Relaxed surfaces of HfZrTi2As2 (I4mm)

Miller indices refer to the conventional cell with roughly a = 3.8 Å, c = 14.8 Å. A slab's termination, or an adsorbate's site, needn't be the most stable one. Unless it was free, the lattice is the bulk crystal's, which may come from another functional.

A (001) slab (4 As, 2 Hf, 4 Ti and 2 Zr atoms), relaxed in r2SCAN with the first 4 atoms held:
12
Lattice="3.7625 0 0 0 3.7625 0 0 0 27.7171" pbc="T T F"
As 1.881 1.881 12.07
Zr 0 0 12.814
Hf 1.881 1.881 14.904
As 0 0 15.631
Hf 0 0 7.847
As 1.881 1.881 8.172
Ti 1.881 0 10.141
Ti 0 1.881 10.141
Ti 1.881 0 17.552
Ti 0 1.881 17.552
As 0 0 19.486
Zr 1.881 1.881 19.961

A (112) slab (10 As, 5 Hf, 10 Ti and 5 Zr atoms), relaxed in r2SCAN with the first 8 atoms held:
30
Lattice="5.3209 0 0 0 7.867 0 0 0 26.2189" pbc="T T F"
As 0 5.851 11.208
As 0 1.601 12.507
Zr 2.66 2.3 12.759
Ti 1.33 7.207 13.108
Ti 3.991 7.207 13.108
Hf 0 4.267 13.466
As 2.66 4.951 13.712
As 2.66 0.701 15.011
As 0 3.541 7.437
Zr 2.66 4.068 7.924
Ti 1.28 1.23 8.102
Ti 4.041 1.23 8.102
As 2.66 6.764 8.502
Hf 0 6.099 8.553
As 2.66 2.481 10.035
Zr 0 3.214 10.251
Ti 1.338 0.228 10.591
Ti 3.983 0.228 10.591
Hf 2.66 5.189 10.951
Zr 0 1.372 15.274
Ti 1.323 6.321 15.627
Ti 3.998 6.321 15.627
Hf 2.66 3.347 15.969
As 0 4.078 16.16
Zr 2.66 0.453 17.689
As 0 7.643 17.774
Ti 1.365 5.295 18.113
Ti 3.956 5.295 18.113
Hf 0 2.493 18.236
As 2.66 3.026 18.751

A (110) slab (10 As, 5 Hf, 10 Ti and 5 Zr atoms), relaxed in r2SCAN with the first 12 atoms held:
30
Lattice="5.3209 0 0 -2.6605 7.4035 0 0 0 26.9721" pbc="T T F"
As 0 0.726 11.491
As 0 4.569 11.491
Zr 2.66 5.313 11.491
Hf 0 7.402 11.491
Ti 1.33 2.644 12.821
Ti 3.991 2.644 12.821
As 2.66 0.726 14.151
As 2.66 4.569 14.151
Zr 0 5.313 14.151
Hf -2.66 7.402 14.151
Ti 1.33 2.644 15.481
Ti 3.991 2.644 15.481
Ti 1.191 2.617 7.603
Ti 4.13 2.617 7.603
As 2.66 4.667 8.647
As 2.66 0.63 8.699
Hf 0 0.035 8.934
Zr 0 5.265 8.907
Ti 1.347 2.646 10.162
Ti 3.974 2.646 10.162
Hf 2.66 -0.001 16.813
As 0 0.762 16.79
As 0 4.533 16.809
Zr 2.66 5.305 16.817
Ti 1.336 2.643 18.292
Ti 3.985 2.643 18.292
Zr 0 5.318 19.333
Hf 2.66 7.362 19.276
As 2.66 0.65 19.547
As 2.66 4.641 19.581

A (114) slab (10 As, 5 Hf, 10 Ti and 5 Zr atoms), relaxed in r2SCAN with the first 8 atoms held:
30
Lattice="5.3209 0 0 2.6605 9.1172 0 0 0 24.5822" pbc="T T F"
Zr 5.321 4.314 10.601
Hf 2.66 6.011 11.821
As 5.321 6.601 12.245
As 5.321 2.158 12.328
Ti 3.991 8.936 12.285
Ti 6.651 8.936 12.285
Zr 2.66 2.761 12.761
Hf 5.321 4.458 13.981
Hf 5.321 0.178 7.732
As 2.66 0.651 7.782
As 5.32 5.324 7.946
Ti 1.286 2.994 7.99
Ti 4.034 2.994 7.99
Zr 2.659 5.828 8.549
Hf 5.321 7.586 9.613
Ti 1.331 1.371 10.123
Ti 3.99 1.371 10.123
As 2.66 8.128 10.108
As 2.66 3.716 10.171
As 2.66 5.063 14.383
As 2.661 0.623 14.475
Ti 3.992 7.382 14.452
Ti 6.651 7.382 14.452
Zr 5.321 1.175 14.965
Hf 2.661 2.962 15.975
As 5.322 3.447 16.605
Ti 4.025 5.742 16.575
Ti 6.618 5.743 16.575
As 2.661 8.066 16.801
Zr 5.321 8.63 16.895
